Relaxed structures: amorphous Hf53Al47 oxynitride with 20% N

A learned potential made each cell by melting and quenching, and DFT then relaxed it at 0 K.

A cell of the glass, with its volume free (Al18Hf20N12O49), relaxed in r2SCAN+rVV10:
99
Lattice="10.5603 0 0 0 10.5603 0 0 0 10.5603" pbc="T T T"
Hf 7.948 4.793 0
O 6.028 0.625 0.086
O 9.926 4.76 0.247
Hf 4.84 2.381 0.301
O 9.721 8.261 0.267
N 3.147 1.347 0.72
O 1.683 4.864 0.822
Al 3.055 10.072 0.924
O 7.761 6.664 1.068
O 7.495 9.275 1.062
O 8.313 1.802 1.326
Al 4.481 7.4 1.252
N 4.568 9.166 1.391
Al 0.26 4.27 1.685
Hf 3.481 4.864 1.666
O 5.287 5.842 1.661
Al 6.092 10.094 1.722
O 0.279 2.526 1.864
O 7.592 4.368 1.938
Al 8.95 8.658 1.961
O 1.783 10.211 2.135
N 5.405 2.67 2.245
O 3.042 6.839 2.224
Hf 2.152 1.72 2.439
Al 7.238 2.728 2.36
O 9.527 10.259 2.614
Al 9.578 1.498 2.727
Hf 6.832 6.115 2.908
O 10.445 7.892 2.935
N 2.841 3.628 3.13
O 0.315 5.021 3.258
O 7.955 7.809 3.398
O 6.528 10.415 3.467
Hf 0.641 9.608 3.644
Al 3.426 7.516 3.829
O 3.561 1.072 3.932
O 0.63 1.175 3.915
N 8.263 2.273 3.899
N 5.241 7.286 4.018
Hf 4.687 2.753 4.24
O 8.228 5.262 4.2
Hf 9.724 6.51 4.205
O 5.853 4.655 4.442
O 2.538 8.936 4.436
Hf 1.773 4.484 4.717
Al 7.285 0.919 4.821
Al 7.504 3.728 4.938
Hf 6.481 8.715 4.914
O 2.913 6.255 5.037
Al 3.458 10.334 5.131
O 10.545 10.002 5.525
N 6.225 2.279 5.63
O 0.469 5.866 5.647
Al 0.648 1.172 5.741
O 0.731 3.095 5.694
O 3.523 3.77 5.672
O 4.981 9.731 5.657
Hf 4.911 5.946 5.82
O 9.096 7.538 5.833
O 7.908 10.049 5.787
O 2.37 0.659 6.271
O 6.503 7.09 6.345
N 8.08 4.262 6.641
Al 9.374 9.134 6.592
Hf 1.632 6.869 7.038
O 10.106 1.532 7.105
Hf 9.977 3.627 7.219
O 3.605 7.406 7.189
Hf 8.154 6.355 7.337
Al 3.546 3.813 7.459
O 0.517 8.526 7.5
N 5.147 4.723 7.605
O 2.136 4.89 7.638
Hf 6.644 3.079 7.668
Al 2.894 0.836 7.978
O 10.049 5.541 8.138
O 8.643 8.33 8.179
O 6.768 1.063 8.265
O 3.78 2.3 8.265
O 4.071 10.197 8.444
O 1.455 0.371 8.81
Al 0.086 1.432 8.812
O 8.699 2.924 8.834
O 0.703 3.116 8.886
Hf 3.786 8.209 9.002
Al 5.71 10.444 8.96
N 7.181 6.116 9.143
O 1.731 6.94 9.087
O 5.955 8.745 9.198
Al 5.353 5.16 9.431
Hf 1.011 5.047 9.485
Hf 0.396 9.131 9.466
N 9.58 0.195 9.641
N 6.428 3.503 9.85
Hf 8.024 1.37 9.953
Hf 7.725 7.995 9.985
O 4.475 6.719 10.103
O 2.34 9.022 10.24
O 3.985 4.215 10.372

A cell of the glass, with its volume free (Al17Hf21N13O48), relaxed in r2SCAN+rVV10:
99
Lattice="10.5114 0 0 0 10.5114 0 0 0 10.5114" pbc="T T T"
Hf 9.165 9.892 0.213
Al 3.798 9.192 0.366
O 2.272 2.33 0.482
Al 1.883 6.992 0.57
N 8.398 7.864 0.59
N 4.641 0.383 0.736
O 8.996 5.433 0.693
Al 6.577 7.184 0.799
Hf 9.067 3.418 0.899
Al 4.678 4.985 0.872
Al 1.365 0.904 1.041
O 7.962 1.622 1.23
O 2.175 9.868 1.205
N 2.867 5.571 1.314
O 4.844 3.272 1.517
Hf 6.364 0.329 1.747
O 10.449 1.807 1.725
Al 9.344 6.838 1.819
O 0.61 7.045 1.807
O 0.563 4.169 1.853
O 3.877 8.386 2.026
O 9.173 10.025 2.333
N 5.922 6.252 2.368
O 6.487 8.969 2.578
O 2.243 1.388 2.777
Al 8.981 1.382 2.751
Al 0.988 2.705 2.939
O 8.656 3.325 3.013
Hf 1.635 5.463 3.019
Hf 3.092 10.032 3.027
Al 5.142 7.753 3.112
Hf 4.083 2.662 3.27
O 4.833 0.689 3.45
N 8.75 7.061 3.531
O 7.527 0.857 3.69
N 2.356 3.733 3.843
Al 7.107 6.091 3.85
Hf 8.17 9.095 3.986
O 10.292 1.868 4.092
N 1.615 9.646 4.374
O 3.978 8.373 4.459
O 1.397 6.818 4.631
N 5.376 3.008 4.725
N 0.09 4.576 5.008
O 6.056 7.143 4.975
Hf 8.991 3.356 5.061
O 6.586 9.559 5.088
Hf 6.162 1.113 5.228
Al 2.302 8.204 5.173
N 7.727 5.111 5.346
Hf 9.91 6.419 5.323
Hf 0.55 0.5 5.359
O 9.279 10.106 5.461
Al 5.185 8.767 5.737
O 2.339 1.548 5.804
Hf 1.749 3.492 5.94
Al 6.294 3.951 5.998
O 8.516 7.846 6.06
O 4.631 10.478 6.194
N 7.429 2.468 6.386
O 3.46 4.131 6.477
O 10.432 2.387 6.63
O 2.666 8.581 6.847
Hf 6.944 6.694 6.907
Hf 2.927 0.15 7.239
O 0.044 6.701 7.267
O 0.796 10.452 7.314
O 5.246 7.984 7.385
Hf 8.977 9.437 7.418
O 7.17 10.391 7.418
N 5.838 4.921 7.543
Al 4.039 4.765 7.971
O 3.034 6.263 7.976
O 1.395 4.101 8.118
Al 1.317 5.859 8.068
Hf 7.418 1.804 8.289
O 8.186 5.656 8.339
Al 3.506 7.928 8.294
O 7.608 8.1 8.402
O 9.129 0.794 8.57
O 2.594 1.551 8.632
Hf 0.464 1.765 8.573
O 5.513 1.345 8.72
O 3.919 9.672 8.82
Hf 5.98 9.572 8.902
Al 6.844 4.777 9.096
O 9.934 8.756 9.142
Hf 9.272 6.865 9.471
O 7.605 3.307 9.685
N 3.856 4.106 9.705
O 0.838 6.118 9.8
O 10.424 3.189 9.933
O 2.816 7.933 9.988
Hf 4.119 2.042 10.068
O 0.383 0.433 10.181
O 7.256 10.284 10.313
Hf 1.808 4.174 10.396
O 6.077 5.674 10.381
O 5.46 8.279 10.402

A cell of the glass, with its volume free (Al18Hf20N12O49), relaxed in r2SCAN+rVV10:
99
Lattice="10.5388 0 0 0 10.5388 0 0 0 10.5388" pbc="T T T"
Hf 8.845 0.443 0.023
O 2.833 5.026 0.035
Hf 6.267 3.044 0.423
O 10.372 9.592 0.502
O 2.015 0.176 0.734
Hf 3.358 1.75 0.693
O 4.07 7.002 0.713
N 7.857 9.207 0.657
Hf 9.411 7.754 0.806
N 7.236 1.221 1.048
Hf 1.926 6.641 1.001
Al 0.418 3.167 1.114
O 9.79 1.854 1.217
Al 8.607 4.846 1.2
N 7.835 6.478 1.196
O 4.608 3.4 1.387
Al 4.267 5.251 1.355
O 1.985 2.734 1.62
Hf 6.195 10.027 1.796
O 7.59 3.628 1.89
O 4.443 0.619 2.107
O 10.108 4.513 2.076
N 0.525 7.655 2.294
Hf 1.009 9.845 2.363
O 2.844 5.46 2.456
O 5.626 5.525 2.524
Al 6.821 6.895 2.666
Hf 8.283 1.72 2.792
O 5.567 8.199 2.781
O 9.761 0.002 3.138
O 2.836 9.132 3.051
N 7.247 0.027 3.535
Al 3.53 0.328 3.645
O 1.786 0.754 3.716
Al 6.157 4.265 3.72
Al 9.466 4.532 3.848
O 7.899 7.853 3.901
O 6.716 2.595 4.045
O 9.705 2.776 4.028
Al 2.92 5.029 4.128
Al 0.79 7.078 4.081
N 7.749 5.155 4.174
Hf 4.13 8.108 4.255
O 4.169 1.805 4.53
O 4.55 4.449 4.629
O 2.489 6.713 4.627
Hf 8.769 9.627 4.725
O 10.489 5.62 4.846
O 0.1 8.479 4.837
N 4.638 9.929 4.91
Hf 6.089 0.906 4.987
Hf 0.747 1.933 5.02
N 1.912 3.779 5.042
Hf 7.527 6.635 5.505
O 5.559 7.175 5.643
N 10.287 0.294 5.933
Hf 3.662 3.033 5.956
O 7.7 0.346 6.103
O 2.445 9.062 6.055
Al 0.756 9.328 6.225
Al 0.704 4.636 6.364
O 8.638 8.012 6.487
O 2.36 1.513 6.713
N 10.36 2.98 6.843
Hf 3.758 10.247 6.884
O 5.214 1.203 6.965
Hf 9.13 1.345 7.281
O 4.911 3.856 7.34
O 6.931 5.791 7.366
Al 5.49 7.13 7.482
O 2.115 4.304 7.588
O 10.342 5.775 7.656
O 4.985 8.869 7.714
Al 9.662 7.462 7.805
O 0.384 8.698 7.884
O 7.381 2.633 8.013
Al 6.501 4.194 8.028
O 3.994 6.544 8.28
Al 6.221 1.303 8.399
Hf 1.239 2.459 8.367
O 7.489 0.071 8.842
O 3.007 10.099 8.799
N 10.379 0.908 8.917
Hf 3.7 4.612 8.885
O 6.232 7.485 9.222
Al 10.178 5.104 9.318
O 8.756 7.365 9.307
O 2.954 2.589 9.399
Hf 1.178 9.84 9.496
Hf 4.035 8.237 9.633
N 5.893 4.729 9.73
Al 6.85 9.094 9.658
O 5.288 1.745 9.798
O 0.411 3.628 9.892
O 8.542 4.733 9.924
Al 7.262 6.153 9.876
O 2.053 8.114 10.166
O 5.3 9.564 10.448
O 0.183 6.266 10.526
